Relaxed structures: I-42m Cu2HgSiTe4(103) on Fd-3m Si(100)

2 cells of Cu2HgSiTe4(103) on 9 of Si(100), with [3-1-1] along [011]; the film is strained by +2.5% and −3.1% in the plane and +0.4% along its normal. The learned potential PET-MAD placed the film on the substrate, for up to three pairs of terminations. DFT then relaxed up to 6 Å on each side of the interface, with the rest of the substrate held and the rest of the film rigid, and the same atoms of each slab alone.

The interface (28 Cu, 18 H, 14 Hg, 167 Si and 56 Te atoms), relaxed in r2SCAN+rVV10:
283
Lattice="-11.5209 0 0 -3.8403 -11.5209 0 0 0 60.48" pbc="T T F"
H -13.438 -9.861 6.873
H -9.598 -9.861 6.873
H -5.758 -9.861 6.873
H -13.438 -6.021 6.873
H -9.598 -6.021 6.873
H -5.758 -6.021 6.873
H -9.598 -2.181 6.873
H -5.758 -2.181 6.873
H -1.918 -2.181 6.873
H -13.447 -7.83 8.023
H -9.606 -7.83 8.023
H -5.766 -7.83 8.023
H -9.606 -3.99 8.023
H -5.766 -3.99 8.023
H -1.926 -3.99 8.023
H -9.606 -0.15 8.023
H -5.766 -0.15 8.023
H -1.926 -0.15 8.023
Si -13.441 -9.298 8.247
Si -9.601 -9.298 8.247
Si -5.761 -9.298 8.247
Si -9.601 -5.457 8.247
Si -5.761 -5.457 8.247
Si -1.92 -5.457 8.247
Si -9.601 -1.617 8.247
Si -5.761 -1.617 8.247
Si -1.92 -1.617 8.247
Si -11.522 -9.625 9.538
Si -7.682 -9.625 9.538
Si -3.842 -9.625 9.538
Si -11.522 -5.785 9.538
Si -7.682 -5.785 9.538
Si -3.842 -5.785 9.538
Si -11.522 -1.945 9.538
Si -7.682 -1.945 9.538
Si -3.842 -1.945 9.538
Si -11.521 -7.703 10.895
Si -7.68 -7.703 10.895
Si -3.84 -7.703 10.895
Si -11.521 -3.863 10.895
Si -7.68 -3.863 10.895
Si -3.84 -3.863 10.895
Si -11.521 -0.022 10.895
Si -7.68 -0.022 10.895
Si -3.84 -0.022 10.895
Si -13.441 -11.519 12.251
Si -9.601 -11.519 12.251
Si -5.761 -11.519 12.251
Si -13.441 -7.679 12.251
Si -9.601 -7.679 12.251
Si -5.761 -7.679 12.251
Si -9.601 -3.838 12.251
Si -5.761 -3.838 12.251
Si -1.921 -3.838 12.251
Si -13.441 -9.601 13.605
Si -9.601 -9.601 13.605
Si -5.76 -9.601 13.605
Si -9.601 -5.76 13.605
Si -5.76 -5.76 13.605
Si -1.92 -5.76 13.605
Si -9.601 -1.92 13.605
Si -5.76 -1.92 13.605
Si -1.92 -1.92 13.605
Si -11.521 -9.601 14.963
Si -7.681 -9.601 14.963
Si -3.84 -9.601 14.963
Si -11.521 -5.76 14.963
Si -7.681 -5.76 14.963
Si -3.84 -5.76 14.963
Si -11.521 -1.92 14.963
Si -7.681 -1.92 14.963
Si -3.84 -1.92 14.963
Si -11.521 -7.681 16.321
Si -7.681 -7.681 16.321
Si -3.84 -7.681 16.321
Si -11.521 -3.84 16.321
Si -7.681 -3.84 16.321
Si -3.84 -3.84 16.321
Si -7.681 0 16.321
Si -3.84 0 16.321
Si 0 0 16.321
Si -13.441 -7.681 17.679
Si -9.601 -7.681 17.679
Si -5.76 -7.681 17.679
Si -9.601 -3.84 17.679
Si -5.76 -3.84 17.679
Si -1.92 -3.84 17.679
Si -9.601 0 17.679
Si -5.76 0 17.679
Si -1.92 0 17.679
Si -13.441 -9.601 19.036
Si -9.601 -9.601 19.036
Si -5.76 -9.601 19.036
Si -9.601 -5.76 19.036
Si -5.76 -5.76 19.036
Si -1.92 -5.76 19.036
Si -9.601 -1.92 19.036
Si -5.76 -1.92 19.036
Si -1.92 -1.92 19.036
Si -11.521 -9.601 20.394
Si -7.681 -9.601 20.394
Si -3.84 -9.601 20.394
Si -11.521 -5.76 20.394
Si -7.681 -5.76 20.394
Si -3.84 -5.76 20.394
Si -11.521 -1.92 20.394
Si -7.681 -1.92 20.394
Si -3.84 -1.92 20.394
Si -11.521 -7.681 21.752
Si -7.681 -7.681 21.752
Si -3.84 -7.681 21.752
Si -11.521 -3.84 21.752
Si -7.681 -3.84 21.752
Si -3.84 -3.84 21.752
Si -7.681 0 21.752
Si -3.84 0 21.752
Si 0 0 21.752
Si -13.441 -7.681 23.11
Si -9.601 -7.681 23.11
Si -5.76 -7.681 23.11
Si -9.601 -3.84 23.11
Si -5.76 -3.84 23.11
Si -1.92 -3.84 23.11
Si -9.601 0 23.11
Si -5.76 0 23.11
Si -1.92 0 23.11
Si -13.441 -9.601 24.467
Si -9.601 -9.601 24.467
Si -5.76 -9.601 24.467
Si -9.601 -5.76 24.467
Si -5.76 -5.76 24.467
Si -1.92 -5.76 24.467
Si -9.601 -1.92 24.467
Si -5.76 -1.92 24.467
Si -1.92 -1.92 24.467
Si -11.532 -9.621 25.84
Si -3.836 -9.616 25.77
Si -11.523 -5.771 25.785
Si -7.694 -5.736 25.822
Si -7.677 -1.966 25.803
Si -3.833 -1.862 25.808
Si -7.683 -9.572 25.858
Si -3.836 -5.78 25.878
Si -11.51 -1.914 25.888
Si -11.63 -7.657 27.146
Si -7.69 -0.081 27.147
Si -7.636 -11.497 27.238
Si -15.293 -11.437 27.211
Si -3.832 -7.795 27.197
Si -7.787 -7.618 27.194
Si -11.461 -3.912 27.19
Si -7.662 -3.842 27.219
Si -3.808 -3.759 27.153
Si -9.623 -11.512 28.513
Si -5.828 -7.665 28.459
Si -9.761 -7.618 28.532
Si -1.878 -3.858 28.504
Si -5.714 -3.781 28.549
Si -13.372 -11.474 28.6
Si -5.672 -11.492 28.603
Si -13.457 -7.811 28.641
Si -9.549 -3.874 28.624
Si -5.045 -5.74 29.626
Si -10.256 -9.596 29.727
Si -2.6 -5.783 29.67
Si -1.298 -1.964 29.772
Si -6.17 -9.521 29.902
Si -10.036 -1.916 29.852
Si -5.738 -1.875 29.926
Si -9.97 -5.758 30.002
Si -12.743 -9.664 30.06
Si -8.321 -9.421 31.098
Te -3.468 -1.749 31.282
Te -7.818 -1.559 31.524
Te -4.484 -8.599 31.601
Si -5.824 -6.381 31.7
Te -8.338 -6.904 31.843
Cu -11.095 -5.159 31.895
Cu -13.211 -10.456 32.164
Te -13.409 -6.115 32.178
Te -11.428 -0.462 32.785
Hg -3.216 -3.902 33.13
Te -8.282 -10.592 33.419
Te -5.844 -4.856 33.713
Cu -7.646 -3.012 33.662
Hg -5.608 -10.131 33.907
Te -10.033 -3.915 34.036
Te -12.02 -9.411 34.195
Cu -9.62 -8.786 34.5
Si -13.513 -7.392 34.757
Si -11.417 -1.89 34.833
Te -2.307 -2.59 35.424
Te -4.293 -8.297 35.57
Cu -5.989 -6.427 35.702
Te -6.479 -1.843 35.915
Cu -4.127 -0.868 35.908
Te -8.308 -7.429 36.132
Hg -11.946 -11.076 36.482
Hg -10.11 -5.282 36.525
Te -12.664 -6.365 36.961
Te -10.744 -0.605 36.961
Cu -4.436 -10.027 37.364
Cu -2.515 -4.267 37.364
Te -6.867 -10.827 37.576
Te -4.947 -5.066 37.576
Si -8.44 -8.943 38.178
Si -6.52 -3.182 38.178
Te -10.805 -9.725 38.747
Te -8.885 -3.964 38.747
Cu -12.508 -7.849 39.033
Cu -10.588 -2.088 39.033
Te -3.307 -8.906 39.379
Te -1.387 -3.146 39.379
Hg -5.037 -6.733 39.853
Hg -3.117 -0.972 39.853
Te -7.679 -7.725 40.281
Te -5.759 -1.965 40.281
Cu -10.972 -11.386 40.684
Cu -9.052 -5.626 40.684
Te -11.483 -6.426 40.897
Te -9.563 -0.665 40.897
Si -3.456 -10.302 41.499
Si -1.536 -4.542 41.499
Te -5.82 -11.084 42.068
Te -3.9 -5.324 42.068
Cu -7.524 -9.208 42.354
Cu -5.604 -3.448 42.354
Te -9.843 -10.265 42.699
Te -7.923 -4.505 42.699
Hg -11.573 -8.092 43.174
Hg -9.653 -2.332 43.174
Te -14.216 -9.084 43.602
Te -12.296 -3.324 43.602
Cu -4.067 -6.986 44.005
Cu -2.147 -1.225 44.005
Te -6.498 -7.785 44.217
Te -4.578 -2.025 44.217
Si -8.072 -5.901 44.819
Si -6.152 -0.141 44.819
Te -10.436 -6.683 45.388
Te -8.516 -0.922 45.388
Cu -14.06 -10.568 45.674
Cu -12.14 -4.808 45.674
Te -2.938 -5.864 46.02
Te -1.018 -0.104 46.02
Hg -6.589 -9.452 46.494
Hg -4.668 -3.691 46.494
Te -9.231 -10.444 46.922
Te -7.311 -4.683 46.922
Cu -10.603 -8.345 47.326
Cu -8.683 -2.585 47.326
Te -13.034 -9.145 47.538
Te -11.114 -3.384 47.538
Si -3.087 -7.261 48.14
Si -1.167 -1.5 48.14
Te -5.45 -8.063 48.69
Te -3.53 -2.302 48.69
Cu -7.141 -6.171 48.999
Cu -5.221 -0.41 48.999
Te -9.466 -7.214 49.354
Te -7.546 -1.453 49.354
Hg -13.106 -10.79 49.887
Hg -11.186 -5.03 49.887
Te -2.377 -5.947 50.187
Te -0.457 -0.186 50.187
Cu -5.551 -9.513 50.815
Cu -3.631 -3.753 50.815
Te -8.022 -10.501 50.853
Te -6.102 -4.741 50.853
Si -9.655 -8.649 51.464
Si -7.734 -2.889 51.464
Cu -2.9 -7.856 51.703
Cu -0.98 -2.095 51.703
Te -12.115 -9.119 52.022
Te -10.195 -3.359 52.022
Hg -6.234 -6.992 52.516
Hg -4.314 -1.232 52.516
Cu -11.614 -11.309 52.907
Cu -9.694 -5.548 52.907
Te -4.518 -9.027 53.114
Te -2.598 -3.267 53.114
Te -8.839 -7.686 53.636
Te -6.919 -1.925 53.636

The strained slab of I-42m Cu2HgSiTe4(103) alone (28 Cu, 14 Hg, 14 Si and 56 Te atoms), relaxed in r2SCAN+rVV10:
112
Lattice="-11.5209 0 0 -3.8403 -11.5209 0 0 0 35.84" pbc="T T F"
Te -5.356 -7.967 6.56
Te -3.436 -2.205 6.561
Te -9.32 -7.106 7.494
Te -7.4 -1.346 7.496
Si -6.934 -6.617 7.761
Si -5.014 -0.855 7.763
Te -13.281 -6.317 8.294
Te -11.361 -0.556 8.294
Cu -12.827 -11.345 8.688
Hg -5.253 -9.821 8.706
Cu -10.908 -5.585 8.688
Hg -3.334 -4.061 8.706
Te -8.044 -10.631 9.319
Te -6.124 -4.872 9.318
Cu -9.473 -8.513 9.662
Cu -7.554 -2.754 9.662
Te -11.856 -9.417 9.932
Te -9.936 -3.657 9.931
Si -13.482 -7.548 10.488
Si -11.562 -1.787 10.488
Te -4.326 -8.367 11.026
Te -2.406 -2.607 11.025
Cu -5.971 -6.447 11.339
Cu -4.051 -0.687 11.339
Te -8.306 -7.476 11.705
Te -6.386 -1.717 11.705
Hg -12.002 -11.095 12.192
Hg -10.082 -5.335 12.192
Te -12.701 -6.33 12.597
Te -10.781 -0.57 12.597
Cu -4.473 -9.992 13
Cu -2.552 -4.231 13
Te -6.904 -10.791 13.212
Te -4.984 -5.031 13.212
Si -8.477 -8.907 13.814
Si -6.557 -3.147 13.814
Te -10.842 -9.689 14.383
Te -8.922 -3.929 14.383
Cu -12.546 -7.814 14.669
Cu -10.625 -2.053 14.669
Te -3.344 -8.87 15.014
Te -1.424 -3.11 15.014
Hg -5.074 -6.697 15.489
Hg -3.154 -0.937 15.489
Te -7.717 -7.69 15.917
Te -5.796 -1.929 15.917
Cu -11.009 -11.351 16.32
Cu -9.089 -5.591 16.32
Te -11.52 -6.39 16.532
Te -9.6 -0.63 16.532
Si -3.493 -10.267 17.135
Si -1.573 -4.506 17.135
Te -5.857 -11.049 17.703
Te -3.937 -5.288 17.703
Cu -7.561 -9.173 17.99
Cu -5.641 -3.413 17.99
Te -9.88 -10.23 18.335
Te -7.96 -4.47 18.335
Hg -11.611 -8.057 18.809
Hg -9.69 -2.296 18.809
Te -14.253 -9.049 19.238
Te -12.333 -3.288 19.238
Cu -4.104 -6.95 19.641
Cu -2.184 -1.19 19.641
Te -6.535 -7.75 19.853
Te -4.615 -1.989 19.853
Si -8.109 -5.866 20.455
Si -6.189 -0.105 20.455
Te -10.473 -6.648 21.024
Te -8.553 -0.887 21.024
Cu -14.097 -10.533 21.31
Cu -12.177 -4.772 21.31
Te -2.975 -5.829 21.655
Te -1.055 -0.069 21.655
Hg -6.626 -9.416 22.13
Hg -4.706 -3.656 22.13
Te -9.268 -10.409 22.558
Te -7.348 -4.648 22.558
Cu -10.64 -8.31 22.961
Cu -8.72 -2.549 22.961
Te -13.072 -9.109 23.174
Te -11.151 -3.349 23.174
Si -3.124 -7.225 23.776
Si -1.204 -1.465 23.776
Te -5.487 -8.027 24.326
Te -3.567 -2.267 24.326
Cu -7.178 -6.135 24.634
Cu -5.258 -0.375 24.634
Te -9.503 -7.178 24.99
Te -7.583 -1.418 24.99
Hg -13.143 -10.755 25.522
Hg -11.223 -4.994 25.522
Te -2.414 -5.911 25.823
Te -0.494 -0.151 25.823
Te -8.059 -10.466 26.489
Cu -5.589 -9.478 26.451
Te -6.139 -4.705 26.489
Cu -3.668 -3.718 26.451
Si -9.692 -8.614 27.1
Si -7.772 -2.853 27.1
Cu -2.937 -7.82 27.338
Cu -1.017 -2.06 27.338
Te -12.152 -9.084 27.658
Te -10.232 -3.323 27.658
Hg -6.271 -6.957 28.152
Hg -4.351 -1.196 28.152
Cu -11.651 -11.273 28.543
Cu -9.731 -5.513 28.543
Te -4.555 -8.992 28.75
Te -2.635 -3.232 28.75
Te -8.876 -7.65 29.272
Te -6.956 -1.89 29.272

The interface (28 Cu, 18 H, 14 Hg, 167 Si and 56 Te atoms), relaxed in r2SCAN+rVV10:
283
Lattice="-11.5209 0 0 -3.8403 -11.5209 0 0 0 60.48" pbc="T T F"
H -13.438 -9.861 6.88
H -9.598 -9.861 6.88
H -5.758 -9.861 6.88
H -13.438 -6.021 6.88
H -9.598 -6.021 6.88
H -5.758 -6.021 6.88
H -9.598 -2.181 6.88
H -5.758 -2.181 6.88
H -1.918 -2.181 6.88
H -13.447 -7.83 8.03
H -9.606 -7.83 8.03
H -5.766 -7.83 8.03
H -9.606 -3.99 8.03
H -5.766 -3.99 8.03
H -1.926 -3.99 8.03
H -9.606 -0.15 8.03
H -5.766 -0.15 8.03
H -1.926 -0.15 8.03
Si -13.441 -9.298 8.254
Si -9.601 -9.298 8.254
Si -5.761 -9.298 8.254
Si -9.601 -5.457 8.254
Si -5.761 -5.457 8.254
Si -1.92 -5.457 8.254
Si -9.601 -1.617 8.254
Si -5.761 -1.617 8.254
Si -1.92 -1.617 8.254
Si -11.522 -9.625 9.545
Si -7.682 -9.625 9.545
Si -3.842 -9.625 9.545
Si -11.522 -5.785 9.545
Si -7.682 -5.785 9.545
Si -3.842 -5.785 9.545
Si -11.522 -1.945 9.545
Si -7.682 -1.945 9.545
Si -3.842 -1.945 9.545
Si -11.521 -7.703 10.901
Si -7.68 -7.703 10.901
Si -3.84 -7.703 10.901
Si -11.521 -3.863 10.901
Si -7.68 -3.863 10.901
Si -3.84 -3.863 10.901
Si -11.521 -0.022 10.901
Si -7.68 -0.022 10.901
Si -3.84 -0.022 10.901
Si -13.441 -11.519 12.257
Si -9.601 -11.519 12.257
Si -5.761 -11.519 12.257
Si -13.441 -7.679 12.257
Si -9.601 -7.679 12.257
Si -5.761 -7.679 12.257
Si -9.601 -3.838 12.257
Si -5.761 -3.838 12.257
Si -1.921 -3.838 12.257
Si -13.441 -9.601 13.612
Si -9.601 -9.601 13.612
Si -5.76 -9.601 13.612
Si -9.601 -5.76 13.612
Si -5.76 -5.76 13.612
Si -1.92 -5.76 13.612
Si -9.601 -1.92 13.612
Si -5.76 -1.92 13.612
Si -1.92 -1.92 13.612
Si -11.521 -9.601 14.97
Si -7.681 -9.601 14.97
Si -3.84 -9.601 14.97
Si -11.521 -5.76 14.97
Si -7.681 -5.76 14.97
Si -3.84 -5.76 14.97
Si -11.521 -1.92 14.97
Si -7.681 -1.92 14.97
Si -3.84 -1.92 14.97
Si -11.521 -7.681 16.327
Si -7.681 -7.681 16.327
Si -3.84 -7.681 16.327
Si -11.521 -3.84 16.327
Si -7.681 -3.84 16.327
Si -3.84 -3.84 16.327
Si -7.681 0 16.327
Si -3.84 0 16.327
Si 0 0 16.327
Si -13.441 -7.681 17.685
Si -9.601 -7.681 17.685
Si -5.76 -7.681 17.685
Si -9.601 -3.84 17.685
Si -5.76 -3.84 17.685
Si -1.92 -3.84 17.685
Si -9.601 0 17.685
Si -5.76 0 17.685
Si -1.92 0 17.685
Si -13.441 -9.601 19.043
Si -9.601 -9.601 19.043
Si -5.76 -9.601 19.043
Si -9.601 -5.76 19.043
Si -5.76 -5.76 19.043
Si -1.92 -5.76 19.043
Si -9.601 -1.92 19.043
Si -5.76 -1.92 19.043
Si -1.92 -1.92 19.043
Si -11.521 -9.601 20.401
Si -7.681 -9.601 20.401
Si -3.84 -9.601 20.401
Si -11.521 -5.76 20.401
Si -7.681 -5.76 20.401
Si -3.84 -5.76 20.401
Si -11.521 -1.92 20.401
Si -7.681 -1.92 20.401
Si -3.84 -1.92 20.401
Si -11.521 -7.681 21.758
Si -7.681 -7.681 21.758
Si -3.84 -7.681 21.758
Si -11.521 -3.84 21.758
Si -7.681 -3.84 21.758
Si -3.84 -3.84 21.758
Si -7.681 0 21.758
Si -3.84 0 21.758
Si 0 0 21.758
Si -13.441 -7.681 23.116
Si -9.601 -7.681 23.116
Si -5.76 -7.681 23.116
Si -9.601 -3.84 23.116
Si -5.76 -3.84 23.116
Si -1.92 -3.84 23.116
Si -9.601 0 23.116
Si -5.76 0 23.116
Si -1.92 0 23.116
Si -13.441 -9.601 24.474
Si -9.601 -9.601 24.474
Si -5.76 -9.601 24.474
Si -9.601 -5.76 24.474
Si -5.76 -5.76 24.474
Si -1.92 -5.76 24.474
Si -9.601 -1.92 24.474
Si -5.76 -1.92 24.474
Si -1.92 -1.92 24.474
Si -7.698 -9.654 25.811
Si -11.507 -9.608 25.85
Si -3.84 -9.587 25.838
Si -3.857 -5.761 25.817
Si -7.688 -5.717 25.824
Si -3.862 -1.986 25.817
Si -11.495 -1.879 25.846
Si -11.507 -5.774 25.853
Si -7.667 -1.872 25.865
Si -7.732 -7.687 27.083
Si -15.297 -11.476 27.237
Si -11.524 -7.707 27.228
Si -3.881 -7.657 27.173
Si -3.884 -3.886 27.219
Si -11.498 -3.815 27.171
Si -7.653 -3.797 27.225
Si -3.874 -0.088 27.151
Si -11.457 -11.482 27.286
Si -5.867 -7.768 28.443
Si -13.487 -7.55 28.499
Si -1.916 -3.892 28.48
Si -1.941 -0.002 28.467
Si -9.562 -7.814 28.583
Si -9.601 -3.826 28.577
Si -13.377 -11.463 28.663
Si -5.758 -3.885 28.679
Si -5.679 -0.058 28.672
Si -6.397 -9.658 29.734
Si -6.49 -5.912 29.722
Si -8.921 -5.796 29.717
Si -12.873 -5.682 29.824
Si -1.996 -1.952 29.787
Si -13.665 -9.416 29.905
Si -8.774 -9.694 29.966
Si -9.387 -1.933 29.952
Si -5.874 -1.984 30.067
Cu -9.795 -7.828 30.993
Hg -4.35 -9.631 31.105
Hg -3.389 -5.674 31.169
Cu -7.683 -1.657 31.31
Te -11.516 -1.69 31.396
Te -3.787 -1.524 31.54
Te -12.283 -8.099 31.657
Te -5.81 -6.569 32.142
Cu -9.025 -9.915 32.246
Te -9.407 -5.407 32.431
Te -10.961 -11.475 33.011
Cu -7.134 -4.644 33.016
Si -11.224 -3.646 33.099
Si -12.631 -9.669 33.571
Te -1.909 -4.569 33.771
Te -3.567 -10.201 33.887
Cu -3.425 -2.547 33.91
Cu -5.282 -8.322 34.149
Te -7.584 -9.396 34.334
Te -5.755 -3.399 34.634
Hg -9.328 -7.344 35.064
Hg -7.775 -1.543 35.24
Te -10.333 -2.53 35.294
Te -11.982 -8.112 35.473
Cu -13.442 -6.051 35.823
Cu -11.578 -0.346 35.83
Te -2.479 -1.155 35.911
Te -4.327 -6.871 35.988
Si -7.811 -10.744 36.588
Si -5.891 -4.983 36.588
Te -8.256 -5.765 37.156
Te -6.336 -0.005 37.156
Cu -11.88 -9.65 37.443
Cu -9.959 -3.89 37.443
Te -14.199 -10.707 37.788
Te -12.279 -4.947 37.788
Hg -4.408 -8.534 38.262
Hg -2.488 -2.773 38.262
Te -7.051 -9.526 38.691
Te -5.13 -3.766 38.691
Cu -8.423 -7.427 39.094
Cu -6.502 -1.667 39.094
Te -10.854 -8.227 39.306
Te -8.934 -2.466 39.306
Si -12.427 -6.343 39.908
Si -10.507 -0.582 39.908
Te -3.271 -7.125 40.477
Te -1.351 -1.364 40.477
Cu -6.895 -11.009 40.763
Cu -4.975 -5.249 40.763
Te -7.294 -6.306 41.109
Te -5.374 -0.546 41.109
Hg -10.944 -9.893 41.583
Hg -9.024 -4.133 41.583
Te -13.587 -10.886 42.011
Te -11.667 -5.125 42.011
Cu -3.438 -8.787 42.414
Cu -1.518 -3.026 42.414
Te -5.869 -9.586 42.627
Te -3.949 -3.826 42.627
Si -7.443 -7.702 43.229
Si -5.523 -1.942 43.229
Te -9.807 -8.484 43.798
Te -7.887 -2.724 43.798
Cu -11.511 -6.609 44.084
Cu -9.591 -0.848 44.084
Te -13.83 -7.666 44.429
Te -11.91 -1.905 44.429
Hg -5.96 -11.253 44.903
Hg -4.04 -5.492 44.903
Te -6.682 -6.484 45.332
Te -4.762 -0.724 45.332
Cu -9.974 -10.146 45.735
Cu -8.054 -4.386 45.735
Te -12.406 -10.946 45.947
Te -10.485 -5.185 45.947
Si -13.979 -9.062 46.549
Si -12.059 -3.301 46.549
Te -4.822 -9.844 47.118
Te -2.902 -4.083 47.118
Cu -6.526 -7.968 47.404
Cu -4.606 -2.208 47.404
Te -8.846 -9.025 47.75
Te -6.925 -3.265 47.75
Hg -10.576 -6.852 48.224
Hg -8.656 -1.091 48.224
Te -13.232 -7.791 48.64
Te -11.312 -2.03 48.64
Cu -5.047 -11.463 49.069
Cu -3.127 -5.703 49.069
Te -5.525 -6.608 49.311
Te -3.605 -0.847 49.311
Si -8.988 -10.45 49.87
Si -7.068 -4.69 49.87
Te -11.442 -11.059 50.382
Te -9.521 -5.298 50.382
Te -3.737 -10.44 51.032
Cu -13.025 -8.952 50.969
Te -1.817 -4.68 51.032
Cu -11.105 -3.192 50.969
Hg -5.734 -8.364 51.678
Cu -9.794 -7.402 51.705
Hg -3.813 -2.604 51.678
Cu -7.874 -1.642 51.705
Te -8.278 -9.395 52.035
Te -6.358 -3.635 52.035
Si -13.743 -6.88 52.205
Si -11.823 -1.12 52.205
Te -11.793 -8.084 53.075
Te -9.873 -2.324 53.075
Te -4.261 -6.921 53.552
Te -2.341 -1.16 53.552

The strained slab of I-42m Cu2HgSiTe4(103) alone (28 Cu, 14 Hg, 14 Si and 56 Te atoms), relaxed in r2SCAN+rVV10:
112
Lattice="-11.5209 0 0 -3.8403 -11.5209 0 0 0 35.84" pbc="T T F"
Te -12.738 -8.103 6.7
Te -10.815 -2.344 6.702
Te -5.553 -7.015 7.137
Te -3.631 -1.255 7.137
Cu -10.771 -6.932 7.483
Cu -8.849 -1.175 7.492
Hg -3.078 -6.114 7.768
Hg -1.155 -0.355 7.766
Te -10.994 -11.173 8.308
Te -9.076 -5.416 8.311
Cu -8.394 -11.116 8.669
Cu -6.474 -5.352 8.666
Si -12.783 -9.419 8.848
Si -10.863 -3.66 8.85
Te -3.696 -10.061 9.441
Te -1.777 -4.3 9.443
Cu -5.317 -7.968 9.492
Cu -3.398 -2.206 9.493
Te -7.577 -9.252 10.1
Te -5.658 -3.49 10.1
Hg -9.464 -7.176 10.537
Hg -7.544 -1.412 10.534
Te -12.092 -8.129 10.961
Te -10.171 -2.368 10.962
Cu -13.447 -6.002 11.348
Cu -11.526 -0.241 11.347
Te -4.345 -6.837 11.579
Te -2.424 -1.076 11.579
Si -7.834 -10.71 12.175
Si -5.914 -4.95 12.175
Te -10.198 -11.492 12.744
Te -8.278 -5.731 12.744
Cu -11.902 -9.616 13.03
Cu -9.982 -3.856 13.03
Te -14.221 -10.673 13.375
Te -12.301 -4.913 13.375
Hg -4.431 -8.5 13.85
Hg -2.51 -2.74 13.85
Te -7.073 -9.492 14.278
Te -5.153 -3.732 14.278
Cu -8.445 -7.393 14.681
Cu -6.525 -1.633 14.681
Te -10.877 -8.193 14.893
Te -8.956 -2.433 14.893
Si -12.45 -6.309 15.496
Si -10.53 -0.549 15.496
Te -3.293 -7.091 16.064
Te -1.373 -1.33 16.064
Cu -6.917 -10.976 16.351
Cu -4.997 -5.215 16.351
Te -7.316 -6.272 16.696
Te -5.396 -0.512 16.696
Hg -10.967 -9.86 17.17
Hg -9.047 -4.099 17.17
Te -13.609 -10.852 17.599
Te -11.689 -5.091 17.599
Cu -3.46 -8.753 18.002
Cu -1.54 -2.992 18.002
Te -5.892 -9.553 18.214
Te -3.972 -3.792 18.214
Si -7.465 -7.669 18.816
Si -5.545 -1.908 18.816
Te -9.829 -8.45 19.385
Te -7.909 -2.69 19.385
Cu -11.533 -6.575 19.671
Cu -9.613 -0.814 19.671
Te -13.853 -7.632 20.016
Te -11.932 -1.871 20.016
Hg -5.982 -11.219 20.491
Hg -4.062 -5.459 20.491
Te -6.704 -6.451 20.919
Te -4.784 -0.69 20.919
Cu -9.996 -10.112 21.322
Cu -8.076 -4.352 21.322
Te -12.428 -10.912 21.535
Te -10.508 -5.152 21.535
Si -14.001 -9.028 22.137
Si -12.081 -3.268 22.137
Te -4.845 -9.81 22.705
Te -2.925 -4.049 22.705
Cu -6.548 -7.934 22.992
Cu -4.628 -2.174 22.992
Te -8.868 -8.991 23.337
Te -6.948 -3.231 23.337
Hg -10.598 -6.818 23.811
Hg -8.678 -1.058 23.811
Te -13.254 -7.757 24.228
Te -11.334 -1.996 24.228
Cu -5.069 -11.43 24.656
Cu -3.149 -5.669 24.656
Te -5.547 -6.574 24.898
Te -3.627 -0.814 24.898
Si -9.01 -10.416 25.457
Si -7.09 -4.656 25.457
Te -11.464 -11.025 25.969
Te -9.544 -5.265 25.969
Te -3.759 -10.406 26.62
Cu -13.047 -8.918 26.556
Te -1.839 -4.646 26.62
Cu -11.127 -3.158 26.556
Hg -5.756 -8.331 27.265
Cu -9.816 -7.368 27.292
Hg -3.836 -2.57 27.265
Cu -7.896 -1.608 27.292
Te -8.3 -9.361 27.622
Te -6.38 -3.601 27.622
Si -13.765 -6.846 27.792
Si -11.845 -1.086 27.792
Te -11.815 -8.05 28.662
Te -9.895 -2.29 28.662
Te -4.284 -6.887 29.14
Te -2.364 -1.126 29.14
